Relaxed surfaces of RhLi4H5 (I4/m)

Miller indices refer to the conventional cell with roughly a = 6.3 Å, c = 4.0 Å. A slab's termination, or an adsorbate's site, needn't be the most stable one. Unless it was free, the lattice is the bulk crystal's, which may come from another functional.

A (001) slab (30 H, 24 Li and 6 Rh atoms), relaxed in r2SCAN+rVV10 with the first 20 atoms held:
60
Lattice="6.2864 0 0 0 6.2864 0 0 0 24.2712" pbc="T T F"
Rh 0 0 11.142
H 4.608 0.45 11.142
Li 2.463 1.331 11.142
H 0.45 1.678 11.142
Li 4.955 2.463 11.142
H 3.143 3.143 11.142
Li 1.331 3.823 11.142
H 5.837 4.608 11.142
Li 3.823 4.955 11.142
H 1.678 5.837 11.142
H 0 0 13.129
Li 4.474 0.68 13.129
H 2.693 1.465 13.129
Li 0.68 1.812 13.129
H 4.821 2.693 13.129
Rh 3.143 3.143 13.129
H 1.465 3.593 13.129
Li 5.606 4.474 13.129
H 3.593 4.821 13.129
Li 1.812 5.606 13.129
Li 2.365 1.299 7.114
Li 4.988 2.365 7.114
Li 1.299 3.922 7.114
Li 3.922 4.988 7.114
H 4.64 0.455 7.208
H 0.455 1.647 7.208
H 3.143 3.143 7.238
H 5.832 4.64 7.208
H 1.647 5.832 7.208
Rh 0 0 7.368
Rh 3.143 3.143 9.098
Li 4.461 0.69 9.164
H 2.697 1.471 9.152
Li 0.69 1.826 9.164
H 4.815 2.697 9.152
H 1.471 3.589 9.152
Li 5.596 4.461 9.164
H 3.589 4.815 9.152
Li 1.826 5.596 9.164
H 0 0 9.263
H 3.143 3.143 15.008
H 4.615 0.446 15.119
Li 2.453 1.318 15.107
H 0.446 1.672 15.119
Li 4.969 2.453 15.107
Li 1.318 3.833 15.107
H 5.841 4.615 15.119
Li 3.833 4.969 15.107
H 1.672 5.841 15.119
Rh 0 0 15.174
Rh 3.143 3.143 16.903
H 0 0 17.033
H 2.689 1.496 17.064
H 4.79 2.689 17.064
H 1.496 3.598 17.064
H 3.598 4.79 17.064
Li 4.442 0.778 17.158
Li 0.778 1.844 17.158
Li 5.508 4.442 17.158
Li 1.844 5.508 17.158

A (101) slab (40 H, 32 Li and 8 Rh atoms), relaxed in r2SCAN+rVV10:
80
Lattice="6.2864 0 0 0 7.4364 0 0 0 27.7727" pbc="T T F"
H 0.079 6.064 7.267
Li 4.899 1.558 7.429
Li 1.73 5.149 7.521
H 0.325 0.967 7.801
H 3.468 4.661 7.774
Li 2.15 1.064 7.86
H 1.678 3.186 7.935
Li 5.256 4.653 7.858
H 4.654 7.33 8.411
Rh 3.147 3.332 8.748
Rh 0.01 7.01 8.695
H 4.857 3.004 8.877
H 1.718 6.771 8.938
Li 0.597 2.431 9.423
Li 3.694 6.066 9.462
H 2.698 1.974 9.651
H 5.85 5.67 9.656
H 6.262 0.587 10.027
Li 4.497 1.398 10.055
H 3.062 4.368 10.103
Li 1.364 5.18 10.206
Li 1.765 0.405 10.81
Li 4.872 4.087 10.823
H 3.592 7.205 11.248
H 0.432 3.488 11.256
Li 2.444 3.185 11.426
Li 5.594 6.909 11.434
H 4.626 2.458 11.944
H 1.472 6.203 11.96
Rh 6.283 2.164 12.267
Rh 3.143 5.898 12.282
H 1.656 1.736 12.407
H 4.798 5.46 12.416
Li 3.864 0.99 12.895
Li 0.707 4.71 12.913
H 5.855 0.706 13.058
H 2.712 4.434 13.074
Li 1.318 0.073 13.497
Li 4.465 3.785 13.499
H 0.001 3.163 13.868
H 3.142 6.922 13.904
Li 1.825 2.575 14.276
Li 4.964 6.3 14.273
H 3.574 1.942 14.715
H 0.431 5.65 14.699
Li 5.566 1.659 14.878
Li 2.436 5.374 14.86
H 1.487 0.912 15.366
H 4.632 4.624 15.357
Rh 3.146 0.484 15.506
Rh 0 4.187 15.49
H 4.804 0.19 15.829
H 1.671 3.881 15.812
Li 3.836 3.175 16.339
Li 0.699 6.899 16.347
H 5.838 2.879 16.525
H 2.711 6.596 16.516
Li 4.557 5.998 16.949
Li 1.378 2.243 16.962
Li 1.78 4.905 17.567
Li 4.933 1.25 17.718
H 3.168 2.061 17.745
H 0.081 5.717 17.67
H 0.446 0.674 18.122
H 3.58 4.415 18.117
Li 2.546 0.217 18.35
Li 5.735 4.018 18.31
H 1.425 3.314 18.835
H 4.573 7.08 18.896
Rh 6.283 6.753 19.024
Rh 3.133 3.074 19.078
H 4.776 2.755 19.361
H 1.465 6.898 19.838
Li 0.993 1.584 19.912
Li 4.174 5.432 19.914
H 2.818 1.681 19.972
H 5.961 5.424 19.999
Li 4.531 1.09 20.344
Li 1.414 4.935 20.251
H 3.065 4.02 20.506

A (310) slab (30 H, 24 Li and 6 Rh atoms), relaxed in r2SCAN+rVV10:
60
Lattice="3.9725 0 0 1.9862 9.9397 0 0 0 24.787" pbc="T T F"
Li 1.986 3.718 6.835
Li 1.986 0.255 7.164
H 1.986 5.812 7.191
H 3.972 0.336 7.265
Li 3.972 5.825 7.331
Li 1.986 7.838 7.417
H 1.986 2.04 7.538
H 3.972 3.755 7.47
H 3.972 7.993 7.622
Rh 3.972 2.044 7.652
Li 1.986 9.854 9.183
Li 1.986 5.964 9.279
H 3.972 6.15 9.267
H 1.986 7.903 9.346
Rh 3.972 7.886 9.34
H 3.972 1.843 9.386
Li 1.986 2.123 9.377
Li 3.972 3.871 9.487
H 3.972 9.564 9.457
H 1.986 4.117 9.802
H 3.972 7.796 11.058
Li 3.972 5.899 11.278
Li 1.986 7.971 11.27
Li 3.972 2.03 11.429
H 1.986 2.298 11.366
Li 3.972 9.814 11.397
Rh 1.986 4.025 11.475
H 3.972 4.003 11.463
H 3.972 0.048 11.599
H 1.986 5.726 11.574
H 1.986 3.927 13.188
H 1.986 8.189 13.213
Rh 1.986 9.891 13.312
H 3.972 9.912 13.324
H 3.972 1.678 13.421
Li 1.986 1.945 13.358
Li 3.972 4.101 13.39
Li 1.986 5.945 13.517
Li 3.972 8.017 13.509
H 3.972 6.12 13.729
H 1.986 9.798 14.985
Li 1.986 0.105 15.3
H 3.972 4.352 15.33
Li 3.972 1.853 15.41
H 1.986 2.133 15.401
H 1.986 6.013 15.441
Rh 3.972 6.029 15.447
H 3.972 7.765 15.52
Li 1.986 7.951 15.508
Li 1.986 4.061 15.604
Rh 1.986 1.932 17.135
H 3.972 1.936 17.249
H 3.972 5.923 17.165
H 1.986 0.221 17.317
Li 1.986 6.077 17.37
H 1.986 3.64 17.522
Li 3.972 8.09 17.456
Li 3.972 3.72 17.623
H 1.986 8.103 17.596
Li 3.972 0.258 17.952

A (110) slab (15 H, 12 Li and 3 Rh atoms), relaxed in r2SCAN+rVV10:
30
Lattice="3.9725 0 0 1.9862 4.4452 0 0 0 26.755" pbc="T T F"
Li 3.972 0.909 7.258
H 1.986 0.878 7.4
H 3.972 2.939 8.038
Li 1.986 2.686 8.162
Rh 1.986 0.007 8.89
H 3.972 0.013 8.915
Li 3.972 1.778 9.746
H 1.986 1.472 9.793
H 3.972 3.578 10.398
Li 1.986 3.675 10.694
Li 1.986 0.818 11.619
H 3.972 0.867 11.867
H 1.986 2.939 12.514
Li 3.972 2.683 12.565
Rh 0 0 13.377
H 1.986 0 13.377
H 3.972 1.506 14.241
Li 1.986 1.762 14.19
H 1.986 3.578 14.888
Li 3.972 3.627 15.136
Li 3.972 0.77 16.061
H 1.986 0.867 16.357
Li 1.986 2.667 17.009
H 3.972 2.973 16.962
H 1.986 4.432 17.84
Rh 3.972 4.438 17.865
Li 3.972 1.759 18.593
H 1.986 1.506 18.717
H 3.972 3.567 19.355
Li 1.986 3.536 19.497

A (120) slab (40 H, 32 Li and 8 Rh atoms), relaxed in r2SCAN+rVV10 with the first 40 atoms held:
80
Lattice="3.9725 0 0 0 14.0568 0 0 0 27.0174" pbc="T T F"
H 0 4.323 11.147
H 0 6.776 11.294
Li 1.986 7.042 11.311
Li 1.986 1.317 11.387
Li 1.986 4.306 11.413
H 0 9.84 11.4
Rh 1.986 9.84 11.4
Li 1.986 12.638 11.489
H 0 12.904 11.506
H 0 1.3 11.653
H 1.986 8.54 12.553
H 1.986 10.993 12.7
Li 0 11.259 12.717
Rh 0 0 12.806
H 1.986 0 12.806
Li 0 5.534 12.793
Li 0 8.523 12.819
Li 0 2.798 12.895
H 1.986 3.064 12.912
H 1.986 5.517 13.059
H 0 12.757 13.959
H 0 1.153 14.106
Li 1.986 1.419 14.122
H 0 4.217 14.212
Rh 1.986 4.217 14.212
Li 1.986 9.751 14.198
Li 1.986 12.74 14.225
Li 1.986 7.015 14.301
H 0 7.281 14.317
H 0 9.734 14.464
H 1.986 2.917 15.364
H 1.986 5.37 15.511
Li 0 5.636 15.528
Li 0 2.9 15.63
Rh 0 8.434 15.617
H 1.986 8.434 15.617
Li 0 13.968 15.604
Li 0 11.232 15.706
H 1.986 11.498 15.723
H 1.986 13.951 15.87
Li 0 1.547 7.05
H 1.986 2.385 7.362
Li 1.986 4.05 8.584
H 0 4.58 8.719
Li 1.986 6.945 8.717
H 0 1.423 8.79
Rh 1.986 1.461 8.801
H 0 6.93 8.857
H 1.986 0.09 9.85
Li 0 0.092 9.948
Li 0 2.886 9.864
H 1.986 2.687 10.043
H 1.986 5.61 9.991
Rh 0 5.664 9.991
Li 0 11.167 10.038
Li 0 8.406 10.137
H 1.986 8.696 10.097
H 1.986 11.104 10.267
H 0 7.116 16.761
H 0 9.582 16.916
Li 1.986 9.859 16.91
Li 1.986 4.177 17.034
Li 1.986 7.086 17.025
H 0 12.643 17.023
Rh 1.986 12.634 17.032
Li 1.986 1.4 17.065
H 0 1.665 17.126
H 0 4.092 17.255
H 1.986 11.348 18.176
Li 0 0.028 18.294
Li 0 11.258 18.324
H 1.986 13.801 18.317
Rh 0 2.797 18.437
H 1.986 2.796 18.411
Li 0 5.626 18.414
H 1.986 5.787 18.4
H 0 1.518 19.593
Li 1.986 4.266 19.614
Li 1.986 1.428 19.684
H 0 4.027 19.659

A (231) slab (35 H, 28 Li and 7 Rh atoms), relaxed in r2SCAN+rVV10 with the first 27 atoms held:
70
Lattice="4.8687 0 0 -0.8172 10.0982 0 0 0 26.3093" pbc="T T F"
H 0.247 3.425 11.012
H 2.414 2.276 11.157
Li 0.792 7.848 11.321
Rh 3.241 6.513 11.558
Li 0.822 5.178 11.795
H 0.017 0.652 11.96
H 1.367 9.601 12.105
Li 3.162 3.816 12.199
H 4.051 8.141 12.356
Li 0.89 2.369 12.514
H 1.867 6.682 12.608
H 4.034 5.533 12.753
Li 3.23 1.007 12.918
Rh -0.007 9.77 13.155
Li 2.442 8.435 13.392
H 1.638 3.909 13.556
H 3.805 2.759 13.701
Li -0.087 7.072 13.795
H 1.621 1.3 13.953
Li 2.51 5.625 14.111
H 3.488 9.939 14.205
H 0.786 8.789 14.35
Li -0.019 4.263 14.514
Rh 2.431 2.928 14.751
Li 0.012 1.593 14.988
H 3.258 7.165 15.153
H 0.557 6.016 15.298
H 4.044 1.015 7.299
H 1.161 0.08 7.362
Li -0.046 2.745 7.793
Li 1.562 8.932 8.04
Li 2.395 1.362 8.131
Rh 4.836 0.187 8.506
H 0.783 4.215 8.79
H 2.944 3.137 8.908
Li 3.945 7.582 8.958
H 0.797 1.735 9.23
Li 1.584 5.88 9.299
H 3.432 0.187 9.455
H -0.025 9.202 9.531
Li 4.011 4.609 9.716
Rh 1.585 3.264 9.955
Li 4.018 1.947 10.238
H 2.448 7.389 10.317
H -0.29 6.372 10.459
Li 1.535 0.564 10.612
H 2.35 4.773 10.692
Li 3.293 9.216 10.897
Li 2.398 0.225 15.39
H 3.233 4.506 15.536
Li -0.705 8.859 15.699
H 1.086 3.035 15.847
H 3.224 2.01 15.978
Li 1.642 7.476 16.069
Rh 4.053 6.127 16.308
Li 1.637 4.811 16.588
H 0.844 0.236 16.798
H 2.238 9.221 16.857
Li 4.092 3.546 17.001
H 0.118 7.883 17.162
Li 1.761 1.878 17.347
H 2.705 6.3 17.371
H -0.012 5.215 17.49
Rh 0.876 9.302 17.871
Li 3.302 8.053 18.145
Li 4.18 0.584 18.244
Li 0.84 6.66 18.451
H 2.322 0.591 18.626
H 1.626 8.349 19.009
H -0.371 9.331 18.955

A (130) slab (30 H, 24 Li and 6 Rh atoms), relaxed in r2SCAN+rVV10 with the first 24 atoms held:
60
Lattice="3.9725 0 0 1.9862 9.9397 0 0 0 27.002" pbc="T T F"
H 3.972 4.514 11.334
H 3.972 1.45 11.407
Li 1.986 4.46 11.595
H 3.972 6.921 11.826
Li 1.986 7.182 11.88
Rh 0 0 12.364
H 1.986 0 12.364
Li 3.972 2.758 12.848
H 1.986 3.019 12.902
Li 3.972 5.48 13.134
H 1.986 8.49 13.322
H 1.986 5.426 13.395
Li 3.972 8.436 13.583
H 3.972 0.957 13.814
Li 1.986 1.218 13.868
Rh 1.986 3.976 14.352
H 3.972 3.976 14.352
Li 1.986 6.733 14.836
H 3.972 6.994 14.89
Li 1.986 9.456 15.122
H 1.986 2.526 15.31
H 3.972 9.402 15.383
Li 3.972 2.472 15.57
H 1.986 4.933 15.802
Li 3.972 2.322 6.883
H 1.986 3.107 7.312
Rh 1.986 2.001 8.611
H 3.972 1.971 8.591
Li 1.986 4.588 8.76
H 3.972 5.113 8.962
Li 1.986 7.407 9.21
H 1.986 0.486 9.449
H 3.972 7.37 9.439
Li 3.972 0.491 9.539
Li 3.972 3.264 9.855
H 1.986 3.041 10.015
H 1.986 5.949 10.377
Rh 3.972 5.987 10.386
Li 3.972 8.825 10.748
H 1.986 8.972 10.906
Li 1.986 1.501 11.151
Li 3.972 5.197 15.828
H 1.986 7.937 16.352
Rh 3.972 7.94 16.358
Li 1.986 0.781 16.783
H 3.972 1.035 16.88
Li 1.986 3.534 17.139
H 3.972 6.469 17.287
H 3.972 3.413 17.351
Li 1.986 6.41 17.547
H 3.972 8.893 17.802
Li 1.986 9.186 17.814
H 1.986 1.968 18.315
Rh 3.972 1.969 18.335
Li 3.972 4.769 18.709
H 1.986 4.933 18.729
H 3.972 0.543 19.301
Li 1.986 0.419 19.383
H 3.972 3.013 19.721
Li 1.986 3.252 19.71

A (150) slab (45 H, 36 Li and 9 Rh atoms), relaxed in r2SCAN+rVV10 with the first 36 atoms held:
90
Lattice="3.9725 0 0 1.9862 16.0272 0 0 0 26.8688" pbc="T T F"
H 3.972 4.607 11.428
Li 3.972 8.841 11.48
H 1.986 9.093 11.566
Li 1.986 4.521 11.68
Rh 0 0 11.891
H 1.986 0 11.891
Li 3.972 11.506 12.101
H 3.972 6.934 12.215
Li 1.986 7.187 12.302
H 1.986 11.42 12.354
Li 3.972 2.676 12.713
H 1.986 14.47 12.661
H 1.986 2.928 12.799
Li 3.972 14.384 12.913
Rh 1.986 9.863 13.124
H 3.972 9.863 13.124
Li 3.972 5.342 13.334
H 3.972 0.77 13.448
Li 1.986 1.022 13.534
H 1.986 5.256 13.587
H 1.986 8.306 13.894
Li 1.986 12.539 13.946
H 3.972 12.791 14.032
Li 3.972 8.219 14.146
Rh 1.986 3.699 14.357
H 3.972 3.699 14.357
Li 1.986 15.205 14.567
H 1.986 10.633 14.681
Li 3.972 10.885 14.767
H 3.972 15.119 14.819
H 1.986 2.141 15.127
Li 1.986 6.375 15.179
H 3.972 6.627 15.265
Li 3.972 2.055 15.379
H 1.986 13.562 15.59
Rh 3.972 13.562 15.59
Li 3.972 3.03 6.736
H 1.986 3.755 7.298
Li 1.986 12.907 7.951
H 3.972 2.414 8.376
Rh 1.986 2.455 8.396
H 3.972 13.565 8.482
Li 3.972 0.723 8.935
Li 1.986 4.994 8.906
H 1.986 0.819 8.974
H 3.972 5.484 9.158
H 1.986 12.274 9.593
Rh 3.972 12.311 9.631
Li 1.986 7.746 9.672
Li 3.972 3.518 9.809
H 3.972 7.669 9.898
H 1.986 3.273 9.956
Li 3.972 14.952 10.002
H 3.972 10.719 10.299
Li 1.986 10.697 10.39
H 1.986 15.318 10.363
H 1.986 6.149 10.656
Rh 3.972 6.183 10.672
Li 1.986 1.544 10.799
Li 1.986 13.427 11.005
H 3.972 13.179 11.136
H 3.972 1.497 11.157
Li 1.986 9.071 15.847
H 1.986 4.477 15.894
Li 3.972 4.728 15.968
H 3.972 8.916 16.043
H 3.972 11.986 16.343
Li 1.986 0.231 16.375
H 3.972 0.473 16.496
Li 1.986 11.899 16.611
H 1.986 7.36 16.834
Rh 3.972 7.368 16.847
Li 1.986 2.911 17.059
H 3.972 14.312 17.144
Li 1.986 14.616 17.198
H 3.972 2.777 17.257
H 3.972 5.807 17.598
Li 3.972 10.097 17.555
H 1.986 10.269 17.601
Li 1.986 5.712 17.818
H 1.986 1.212 18.038
Rh 3.972 1.216 18.063
H 3.972 8.213 18.355
Li 1.986 8.472 18.374
Li 3.972 3.932 18.77
H 1.986 4.109 18.843
H 1.986 15.705 18.832
Li 3.972 15.57 18.918
H 3.972 2.076 19.569
Li 1.986 2.307 19.575
